Relaxed structures from a DFT study of these cases:
- a 2-atom Sn cluster on hydroxylated α-Al2O3(0001), with 15.3 bridging OH per nm²
- a single Sn adatom on hydroxylated α-Al2O3(0001), with 15.3 bridging OH per nm²
- a 3-atom Sn cluster on hydroxylated α-Al2O3(0001), with 15.3 bridging OH per nm²
- a 4-atom Sn cluster on hydroxylated α-Al2O3(0001), with 15.3 bridging OH per nm²
- a 5-atom Sn cluster on hydroxylated α-Al2O3(0001), with 15.3 bridging OH per nm²
- a 6-atom Sn cluster on hydroxylated α-Al2O3(0001), with 15.3 bridging OH per nm²

They can include metastable forms and reference structures, such as a clean host or a free molecule. Learned potentials proposed many of the starting structures, and made any amorphous part.

A slab (Al49H21O84Sn6), relaxed in PBEsol with the first 35 atoms held:
160
Lattice="12.5758 0 0 -6.2879 10.891 0 0 0 26" pbc="T T F"
Al 0.001 0 2
Al 8.085 1.556 2
Al 3.594 3.112 2
Al -0.897 4.668 2
Al 7.187 6.224 2
Al 2.696 7.78 2
Al -1.796 9.336 2
O 11.002 0.59 2.137
O 1.299 1.069 2.137
O 3.871 1.453 2.137
O 6.511 2.146 2.137
O 9.383 2.625 2.137
O -0.621 3.009 2.137
O 2.019 3.702 2.137
O 4.892 4.181 2.137
O 7.464 4.565 2.137
O -2.472 5.258 2.137
O 0.401 5.737 2.137
O 2.972 6.121 2.137
O 5.612 6.814 2.137
O -4.091 7.293 2.137
O -1.519 7.677 2.137
O 1.121 8.369 2.137
O 3.994 8.848 2.137
O 6.565 9.233 2.137
O -3.37 9.925 2.137
O -0.498 10.404 2.137
O 2.074 10.788 2.137
Al 5.39 1.038 3.002
Al 0.899 2.594 3.002
Al 8.984 4.149 3.002
Al 4.492 5.705 3.002
Al 0.001 7.261 3.002
Al -4.49 8.817 3.002
Al 3.594 10.373 3.002
Al 2.696 0.52 3.294
Al 10.78 2.075 3.292
Al 6.288 3.63 3.293
Al 1.797 5.186 3.294
Al -2.692 6.742 3.292
Al 5.389 8.299 3.292
Al 0.898 9.854 3.292
O 4.273 0.067 4.29
O 6.786 0.557 4.287
O 9.599 0.933 4.287
O -0.216 1.623 4.289
O 2.296 2.112 4.289
O 5.108 2.49 4.288
O 7.867 3.18 4.29
O 10.381 3.668 4.287
O 0.618 4.044 4.288
O 3.377 4.736 4.292
O 5.889 5.228 4.29
O 8.704 5.601 4.287
O -1.115 6.29 4.289
O 1.398 6.78 4.287
O 4.213 7.156 4.292
O 6.968 7.846 4.292
O -3.096 8.335 4.289
O -0.282 8.711 4.287
O 2.477 9.403 4.288
O 4.992 9.892 4.288
O -4.775 10.266 4.291
Al -0.001 0.001 5.165
Al 8.084 1.555 5.165
Al 3.595 3.111 5.168
Al -0.894 4.665 5.166
Al 7.191 6.222 5.152
Al 2.694 7.778 5.162
Al -1.794 9.333 5.166
Al 5.386 1.037 5.625
Al 0.897 2.592 5.627
Al 8.986 4.145 5.622
Al 4.489 5.706 5.629
Al -0.003 7.259 5.625
Al -4.492 8.818 5.621
Al 3.587 10.379 5.621
O 8.357 0.122 6.479
O 11.189 0.479 6.48
O 1.115 0.957 6.486
O 3.87 1.679 6.483
O 6.692 2.033 6.486
O 9.197 2.517 6.483
O -0.623 3.231 6.481
O 2.205 3.589 6.488
O 4.708 4.078 6.488
O 7.457 4.784 6.471
O -2.285 5.144 6.482
O 0.217 5.629 6.484
O 2.972 6.347 6.484
O 5.801 6.71 6.508
O 8.298 7.184 6.489
O -1.522 7.9 6.48
O 1.303 8.255 6.484
O 3.799 8.744 6.475
O 6.561 9.445 6.492
O -3.187 9.811 6.486
O -0.685 10.296 6.482
Al 2.702 0.517 7.416
Al 10.781 2.072 7.412
Al 6.285 3.622 7.415
Al 1.799 5.184 7.415
Al -2.679 6.739 7.413
Al 5.361 8.311 7.397
Al 0.897 9.852 7.411
Al 7.188 6.209 7.719
Al 2.664 7.797 7.748
Al -0.016 0.027 7.753
Al 8.059 1.574 7.751
Al 3.568 3.131 7.758
Al -0.917 4.686 7.752
Al -1.816 9.356 7.753
O 6.926 0.439 8.639
O 9.604 1.084 8.597
O 2.434 1.991 8.64
O 5.114 2.654 8.606
O 10.522 3.552 8.64
O 0.626 4.193 8.598
O 8.724 5.742 8.58
O 1.544 6.662 8.647
O 4.225 7.33 8.606
O -2.965 8.223 8.628
H 7.611 8.44 8.579
O -0.274 8.858 8.594
O 5.119 9.783 8.606
O -4.763 10.404 8.593
H 4.84 0.613 8.681
O -0.421 1.548 8.66
H 0.343 2.173 8.681
O 7.664 3.106 8.652
H 8.436 3.722 8.663
O 3.173 4.661 8.661
O 6.049 5.127 8.651
H 3.939 5.281 8.686
O -1.316 6.216 8.655
H -0.554 6.844 8.68
O 6.85 7.792 8.665
O 2.274 9.329 8.651
H 3.031 9.963 8.654
O -2.215 10.882 8.658
H 7.344 0.134 9.461
H 9.766 1.366 9.508
H 2.837 1.687 9.47
H 5.27 2.933 9.519
H -1.635 3.248 9.463
H 0.795 4.468 9.509
H 6.465 4.803 9.47
H 8.915 5.914 9.516
H 1.968 6.355 9.465
H 4.302 7.625 9.532
H -2.607 7.931 9.483
H -0.105 9.124 9.508
H 5.339 9.608 9.54
H -4.599 10.638 9.52
Sn 6.736 7.619 10.96
Sn 5.391 5.656 12.612
Sn 4.664 8.774 12.598
Sn 8.533 6.358 12.804
Sn -4.777 9.528 12.844
Sn 6.497 7.554 14.56

A slab (Al49H21O84Sn6), relaxed in rev-vdW-DF2 with the first 35 atoms held:
160
Lattice="12.5758 0 0 -6.2879 10.891 0 0 0 26" pbc="T T F"
Al 0.001 0 2
Al 8.085 1.556 2
Al 3.594 3.112 2
Al -0.897 4.668 2
Al 7.187 6.224 2
Al 2.696 7.78 2
Al -1.796 9.336 2
O 11.002 0.59 2.137
O 1.299 1.069 2.137
O 3.871 1.453 2.137
O 6.511 2.146 2.137
O 9.383 2.625 2.137
O -0.621 3.009 2.137
O 2.019 3.702 2.137
O 4.892 4.181 2.137
O 7.464 4.565 2.137
O -2.472 5.258 2.137
O 0.401 5.737 2.137
O 2.972 6.121 2.137
O 5.612 6.814 2.137
O -4.091 7.293 2.137
O -1.519 7.677 2.137
O 1.121 8.369 2.137
O 3.994 8.848 2.137
O 6.565 9.233 2.137
O -3.37 9.925 2.137
O -0.498 10.404 2.137
O 2.074 10.788 2.137
Al 5.39 1.038 3.002
Al 0.899 2.594 3.002
Al 8.984 4.149 3.002
Al 4.492 5.705 3.002
Al 0.001 7.261 3.002
Al -4.49 8.817 3.002
Al 3.594 10.373 3.002
Al 2.696 0.52 3.302
Al 10.78 2.075 3.3
Al 6.288 3.629 3.301
Al 1.797 5.186 3.302
Al -2.692 6.743 3.3
Al 5.389 8.299 3.3
Al 0.898 9.854 3.3
O 4.273 0.066 4.301
O 6.788 0.557 4.297
O 9.598 0.934 4.298
O -0.217 1.623 4.299
O 2.298 2.112 4.299
O 5.107 2.491 4.299
O 7.867 3.178 4.3
O 10.383 3.668 4.297
O 0.618 4.045 4.299
O 3.376 4.734 4.302
O 5.89 5.227 4.299
O 8.703 5.602 4.296
O -1.115 6.289 4.3
O 1.4 6.78 4.297
O 4.212 7.157 4.301
O 6.967 7.845 4.301
O -3.093 8.335 4.299
O -0.282 8.713 4.297
O 2.476 9.402 4.297
O 4.993 9.892 4.297
O -4.775 10.267 4.3
Al -0.001 0.002 5.179
Al 8.083 1.555 5.18
Al 3.595 3.11 5.183
Al -0.895 4.665 5.181
Al 7.19 6.222 5.165
Al 2.693 7.779 5.176
Al -1.794 9.334 5.181
Al 5.386 1.037 5.642
Al 0.898 2.593 5.644
Al 8.986 4.145 5.639
Al 4.488 5.706 5.644
Al -0.003 7.259 5.641
Al -4.491 8.819 5.636
Al 3.587 10.38 5.637
O 8.357 0.12 6.502
O 11.188 0.482 6.499
O 1.116 0.958 6.507
O 3.869 1.676 6.506
O 6.692 2.034 6.507
O 9.199 2.518 6.505
O -0.623 3.229 6.504
O 2.204 3.591 6.509
O 4.709 4.078 6.509
O 7.456 4.783 6.492
O -2.285 5.146 6.502
O 0.219 5.63 6.506
O 2.97 6.344 6.505
O 5.799 6.71 6.522
O 8.301 7.184 6.507
O -1.522 7.898 6.502
O 1.302 8.257 6.504
O 3.801 8.744 6.494
O 6.561 9.445 6.51
O -3.188 9.814 6.507
O -0.683 10.297 6.505
Al 2.702 0.517 7.445
Al 10.781 2.072 7.441
Al 6.286 3.622 7.441
Al 1.8 5.184 7.444
Al -2.679 6.739 7.439
Al 5.363 8.31 7.419
Al 0.898 9.851 7.44
Al 7.187 6.21 7.742
Al -0.016 0.027 7.777
Al 8.06 1.574 7.778
Al 3.569 3.131 7.785
Al -0.916 4.686 7.779
Al 2.666 7.797 7.773
Al -1.816 9.356 7.78
O 9.604 1.086 8.63
O 5.115 2.655 8.636
O 0.625 4.196 8.63
O 8.721 5.746 8.607
O 4.225 7.329 8.631
H 7.608 8.432 8.606
O -0.275 8.861 8.626
O 5.116 9.787 8.63
O -4.764 10.409 8.625
O 6.921 0.445 8.667
H 4.837 0.609 8.725
O -0.42 1.544 8.692
O 2.43 1.997 8.668
H 0.341 2.168 8.725
O 7.665 3.104 8.684
O 10.516 3.558 8.668
H 8.434 3.718 8.706
O 3.175 4.66 8.692
O 6.042 5.132 8.674
H 3.938 5.279 8.728
O -1.315 6.214 8.687
O 1.54 6.669 8.673
H -0.556 6.838 8.723
O 6.846 7.792 8.684
O -2.967 8.227 8.656
O 2.277 9.326 8.682
H 3.03 9.959 8.697
O -2.214 10.879 8.69
H 7.297 0.169 9.518
H 9.764 1.343 9.548
H 2.794 1.722 9.525
H -1.683 3.284 9.519
H 0.794 4.446 9.549
H 6.422 4.83 9.517
H 8.919 5.895 9.545
H 1.923 6.391 9.521
H -2.639 7.961 9.531
H -0.107 9.102 9.547
H 5.272 2.908 9.557
H 4.298 7.608 9.561
H 5.314 9.63 9.57
H -4.604 10.634 9.554
Sn 6.733 7.633 11.019
Sn 4.625 8.812 12.645
Sn 5.348 5.644 12.652
Sn 8.545 6.336 12.865
Sn -4.763 9.567 12.903
Sn 6.479 7.562 14.63
